Relaxed surfaces of GdB2 (P6/mmm)

Miller indices refer to the conventional cell with roughly a = 3.3 Å, c = 3.9 Å. A slab's termination, or an adsorbate's site, needn't be the most stable one. Unless it was free, the lattice is the bulk crystal's, which may come from another functional.

A (10-11) slab (8 B and 4 Gd atoms, net moment 28.3 μB), relaxed in RPBE:
12
Lattice="3.3224 0 0 1.6612 4.9055 0 0 0 23.1479" pbc="T T F"
B 1.661 1.044 8.045
Gd 3.322 3.253 7.963
B 3.322 0.517 8.508
B 1.661 4.187 9.991
Gd 1.661 1.56 10.49
B 3.322 3.681 10.748
B 3.322 2.597 12.4
Gd 1.661 4.718 12.658
B 1.661 2.091 13.157
B 1.661 0.856 14.64
B 3.322 0.329 15.103
Gd 3.322 3.025 15.185

A (10-11) slab with H added as an adsorbate (16 B, 8 Gd and 1 H atoms, net moment 56.3 μB), relaxed in RPBE with the first 12 atoms held:
25
Lattice="1.6612 4.9055 0 -6.6449 0 0 0 0 23.1479" pbc="T T F"
Gd -3.322 3.253 6.713
Gd 0 3.253 6.713
B -4.984 1.044 6.795
B -1.661 1.044 6.795
B -3.322 0.517 7.258
B 0 0.517 7.258
B -4.984 4.187 8.741
B -1.661 4.187 8.741
Gd -4.984 1.56 9.24
Gd -1.661 1.56 9.24
B -3.322 3.681 9.498
B 0 3.681 9.498
B -3.323 2.586 11.156
B 0 2.604 11.16
Gd -4.98 4.727 11.427
Gd -1.661 4.71 11.394
B -4.983 2.077 11.926
B -1.664 2.062 11.915
B -4.975 0.85 13.37
B -1.671 0.865 13.371
B -3.324 0.334 13.853
B 0.003 0.305 13.942
Gd -3.32 3.019 13.932
Gd -0.003 3.042 13.907
H -4.986 4.487 15.003
